Relaxed structures: Pm-3m PdCu3(111) on Fd-3m C(111)

3 cells of PdCu3(111) on 13 of C(111), with [11-2] along [3-41]; the film is strained by +1.1% and +1.1% in the plane and −0.5% along its normal. The learned potential PET-MAD placed the film on the substrate, for up to three pairs of terminations. DFT then relaxed up to 6 Å on each side of the interface, with the rest of the substrate held and the rest of the film rigid, and the same atoms of each slab alone.

The interface (182 C, 54 Cu, 13 H and 18 Pd atoms), relaxed in r2SCAN+rVV10:
267
Lattice="-2.5165 8.7173 0 -6.2911 -6.5379 0 0 0 40.32" pbc="T T F"
H -6.29 -3.632 7.016
H -3.773 -3.632 7.016
H -7.548 -1.453 7.016
H -5.031 -1.453 7.016
H -2.515 -1.453 7.016
H -6.29 0.726 7.016
H -3.773 0.726 7.016
H -1.257 0.726 7.016
H -7.548 2.905 7.016
H -5.031 2.905 7.016
H -2.515 2.905 7.016
H -3.773 5.085 7.016
H -2.515 7.264 7.016
C -6.291 -3.633 8.116
C -3.774 -3.633 8.116
C -7.549 -1.453 8.116
C -5.032 -1.453 8.116
C -2.516 -1.453 8.116
C -6.291 0.726 8.116
C -3.774 0.726 8.116
C -1.258 0.726 8.116
C -7.549 2.905 8.116
C -5.032 2.905 8.116
C -2.516 2.905 8.116
C -3.774 5.085 8.116
C -2.516 7.264 8.116
C -6.291 -5.086 8.6
C -5.032 -2.906 8.6
C -6.291 -0.727 8.6
C -3.774 -0.727 8.6
C -1.258 -0.727 8.6
C -7.549 1.452 8.6
C -5.032 1.452 8.6
C -2.516 1.452 8.6
C -6.29 3.632 8.6
C -3.774 3.632 8.6
C -1.258 3.632 8.6
C -5.032 5.811 8.6
C -2.516 5.811 8.6
C -6.291 -5.085 10.142
C -5.033 -2.906 10.142
C -6.291 -0.727 10.142
C -3.775 -0.727 10.142
C -1.258 -0.727 10.142
C -7.549 1.453 10.142
C -5.033 1.453 10.142
C -2.516 1.453 10.142
C -6.291 3.632 10.142
C -3.775 3.632 10.142
C -1.258 3.632 10.142
C -5.033 5.811 10.142
C -2.516 5.811 10.142
C -5.033 -4.359 10.654
C -6.291 -2.18 10.654
C -3.774 -2.18 10.654
C -7.549 0 10.654
C -5.033 0 10.654
C -2.516 0 10.654
C 0 -0.001 10.654
C -6.291 2.179 10.654
C -3.774 2.179 10.654
C -1.258 2.179 10.654
C -5.033 4.358 10.654
C -2.516 4.358 10.654
C -3.774 6.538 10.654
C -5.033 -4.359 12.192
C -6.291 -2.179 12.192
C -3.775 -2.179 12.192
C -7.549 0 12.192
C -5.033 0 12.192
C -2.517 0 12.192
C 0 0 12.192
C -6.291 2.179 12.192
C -3.775 2.179 12.192
C -1.258 2.179 12.192
C -5.033 4.359 12.192
C -2.517 4.359 12.192
C -3.775 6.538 12.192
C -6.291 -3.632 12.706
C -3.775 -3.632 12.706
C -7.549 -1.453 12.706
C -5.033 -1.453 12.706
C -2.517 -1.453 12.706
C -6.291 0.726 12.706
C -3.775 0.726 12.706
C -1.258 0.726 12.706
C -7.549 2.906 12.706
C -5.033 2.906 12.706
C -2.517 2.906 12.706
C -3.775 5.085 12.706
C -2.517 7.264 12.706
C -6.291 -3.632 14.246
C -3.775 -3.632 14.246
C -7.549 -1.453 14.246
C -5.033 -1.453 14.246
C -2.517 -1.453 14.246
C -6.291 0.726 14.246
C -3.775 0.726 14.246
C -1.258 0.726 14.246
C -7.549 2.906 14.246
C -5.033 2.906 14.246
C -2.517 2.906 14.246
C -3.775 5.085 14.246
C -2.517 7.264 14.246
C -6.291 -5.085 14.76
C -5.033 -2.906 14.76
C -6.291 -0.726 14.76
C -3.775 -0.726 14.76
C -1.258 -0.726 14.76
C -7.549 1.453 14.76
C -5.033 1.453 14.76
C -2.517 1.453 14.76
C -6.291 3.632 14.76
C -3.775 3.632 14.76
C -1.258 3.632 14.76
C -5.033 5.812 14.76
C -2.517 5.812 14.76
C -6.291 -5.085 16.301
C -5.033 -2.906 16.301
C -6.291 -0.726 16.301
C -3.775 -0.726 16.301
C -1.258 -0.726 16.301
C -7.549 1.453 16.301
C -5.033 1.453 16.301
C -2.517 1.453 16.301
C -6.291 3.632 16.301
C -3.775 3.632 16.301
C -1.258 3.632 16.301
C -5.033 5.812 16.301
C -2.517 5.812 16.301
C -5.033 -4.359 16.815
C -6.291 -2.179 16.815
C -3.775 -2.179 16.815
C -7.549 0 16.815
C -5.033 0 16.815
C -2.517 0 16.815
C 0 0 16.815
C -6.291 2.179 16.815
C -3.775 2.179 16.815
C -1.258 2.179 16.815
C -5.033 4.359 16.815
C -2.517 4.359 16.815
C -3.775 6.538 16.815
C -5.031 -4.355 18.365
C -6.292 -2.179 18.356
C -3.774 -2.175 18.361
C -7.552 -0.004 18.361
C -5.036 -0.001 18.362
C -2.518 0.002 18.357
C -8.804 2.179 18.36
C -6.294 2.177 18.366
C -3.777 2.177 18.363
C -1.256 2.178 18.362
C -5.031 4.358 18.367
C -2.516 4.355 18.362
C -3.773 6.537 18.363
C -6.292 -3.629 18.862
C -3.772 -3.626 18.865
C -7.551 -1.455 18.861
C -5.033 -1.453 18.856
C -2.514 -1.451 18.86
C -6.296 0.72 18.87
C -3.778 0.723 18.864
C -1.258 0.725 18.857
C -7.549 2.911 18.868
C -5.039 2.902 18.858
C -2.517 2.902 18.863
C -3.769 5.083 18.866
C -2.514 7.264 18.864
C -6.298 -3.635 20.445
C -7.552 -1.455 20.429
C -5.026 -1.455 20.421
C -2.51 -1.455 20.44
C -3.775 0.717 20.445
C -1.26 0.733 20.426
C -5.042 2.898 20.429
C -2.509 7.269 20.436
C -3.765 -3.626 20.472
C -6.296 0.724 20.484
C -7.557 2.913 20.455
C -2.524 2.894 20.462
C -3.768 5.087 20.462
C -6.302 -5.081 20.92
C -5.046 -2.901 20.906
C -6.285 -0.751 20.9
C -3.771 -0.736 20.908
C -1.25 -0.719 20.882
C -5.029 1.442 20.918
C -2.524 1.438 20.901
C -7.55 1.463 20.916
C -6.293 3.635 20.92
C -3.788 3.624 20.895
C -1.268 3.637 20.912
C -5.018 5.817 20.907
C -2.503 5.822 20.93
Cu -4.202 -3.918 22.798
Pd -6.024 -1.984 22.806
Cu -5.399 0.583 22.847
Cu -7.362 2.24 22.826
Pd -4.747 3.067 22.809
Cu -2.193 3.747 22.831
Cu -4.255 5.625 22.826
Cu -6.604 -4.671 22.896
Cu -3.592 -1.165 22.889
Pd -1.093 -0.601 22.928
Cu -2.843 1.277 22.892
Cu -1.813 6.237 22.865
Cu -5.632 -3.486 24.915
Pd -3.154 -2.745 24.91
Cu -7.505 -1.677 24.939
Pd -6.914 0.839 24.92
Cu -4.375 1.616 24.939
Cu -6.276 3.395 24.896
Cu -3.726 4.163 24.893
Cu -6.266 -6.056 24.994
Cu -5.028 -0.933 24.957
Cu -2.503 -0.203 25.008
Pd -1.835 2.327 24.964
Cu -3.148 6.676 24.992
Pd -5.185 -4.934 27.023
Cu -7.071 -3.119 27.031
Cu -4.567 -2.397 27.024
Cu -2.068 -1.688 27.035
Cu -6.465 -0.583 27.037
Pd -3.957 0.151 27.04
Cu -1.423 0.87 27.048
Cu -8.341 1.225 27.04
Cu -5.84 1.961 27.01
Cu -3.318 2.688 27.022
Cu -5.195 4.494 26.998
Pd -2.682 5.212 27.027
Cu -6.659 -4.584 29.111
Cu -4.137 -3.858 29.113
Pd -6.025 -2.043 29.123
Cu -3.509 -1.317 29.112
Pd -0.992 -0.59 29.123
Cu -7.912 -0.225 29.113
Cu -5.401 0.501 29.111
Cu -2.878 1.227 29.113
Cu -7.284 2.315 29.112
Pd -4.767 3.042 29.123
Cu -2.251 3.768 29.112
Cu -4.143 5.586 29.111
Cu -6.229 -6.027 31.195
Cu -5.604 -3.507 31.194
Pd -3.091 -2.767 31.199
Cu -7.507 -1.675 31.195
Cu -4.971 -0.942 31.195
Cu -2.474 -0.222 31.195
Pd -6.865 0.865 31.199
Cu -4.346 1.578 31.194
Pd -1.833 2.318 31.199
Cu -6.249 3.41 31.195
Cu -3.712 4.143 31.195
Cu -3.088 6.663 31.194
Cu -7.05 -3.103 33.243
Cu -4.597 -2.395 33.241
Cu -2.017 -1.65 33.243
Cu -6.436 -0.621 33.243
Cu -1.403 0.832 33.243
Cu -8.372 1.237 33.241
Cu -5.792 1.982 33.243
Cu -3.339 2.69 33.241
Cu -5.178 4.464 33.243
Pd -5.187 -4.946 33.3
Pd -3.929 0.139 33.3
Pd -2.671 5.224 33.3

The strained slab of Pm-3m PdCu3(111) alone (54 Cu and 18 Pd atoms), relaxed in r2SCAN+rVV10:
72
Lattice="-2.5165 8.7173 0 -6.2911 -6.5379 0 0 0 24" pbc="T T F"
Cu -6.496 -4.556 6.834
Cu -4.041 -3.848 6.835
Pd -5.902 -2.004 6.777
Cu -3.396 -1.243 6.834
Pd -0.869 -0.551 6.777
Cu -7.816 -0.215 6.835
Cu -5.238 0.529 6.834
Cu -2.783 1.237 6.835
Cu -7.17 2.389 6.834
Pd -4.643 3.081 6.777
Cu -2.137 3.841 6.834
Cu -3.979 5.614 6.834
Cu -6.12 -6.009 8.881
Cu -5.485 -3.443 8.881
Pd -2.964 -2.73 8.879
Cu -7.357 -1.643 8.881
Cu -4.862 -0.924 8.881
Cu -2.324 -0.19 8.881
Pd -6.739 0.902 8.879
Cu -4.227 1.642 8.881
Pd -1.706 2.355 8.879
Cu -6.098 3.442 8.881
Cu -3.604 4.161 8.881
Cu -2.969 6.727 8.881
Pd -5.062 -4.908 10.95
Cu -6.952 -3.092 10.964
Cu -4.434 -2.365 10.963
Cu -1.919 -1.639 10.964
Cu -6.322 -0.548 10.964
Pd -3.804 0.177 10.95
Cu -1.289 0.904 10.964
Cu -8.209 1.267 10.963
Cu -5.693 1.993 10.964
Cu -3.176 2.72 10.963
Cu -5.064 4.537 10.964
Pd -2.546 5.263 10.95
Cu -6.536 -4.542 13.035
Cu -4.013 -3.815 13.037
Pd -5.901 -2.001 13.047
Cu -3.386 -1.275 13.036
Pd -0.869 -0.548 13.047
Cu -7.788 -0.183 13.037
Cu -5.277 0.543 13.035
Cu -2.755 1.27 13.037
Cu -7.16 2.357 13.036
Pd -4.643 3.084 13.047
Cu -2.127 3.81 13.036
Cu -4.019 5.628 13.035
Cu -6.106 -5.985 15.119
Cu -5.481 -3.464 15.118
Pd -2.967 -2.725 15.123
Cu -7.384 -1.632 15.119
Cu -4.847 -0.9 15.119
Cu -2.351 -0.18 15.119
Pd -6.742 0.908 15.123
Cu -4.223 1.621 15.118
Pd -1.709 2.36 15.123
Cu -6.126 3.453 15.119
Cu -3.589 4.185 15.119
Cu -2.965 6.706 15.118
Pd -5.064 -4.904 17.224
Cu -6.927 -3.061 17.167
Cu -4.473 -2.353 17.165
Cu -1.894 -1.608 17.167
Cu -6.312 -0.579 17.167
Pd -3.806 0.181 17.224
Cu -1.279 0.874 17.167
Cu -8.248 1.28 17.165
Cu -5.668 2.024 17.167
Cu -3.215 2.733 17.165
Cu -5.054 4.506 17.167
Pd -2.548 5.266 17.224
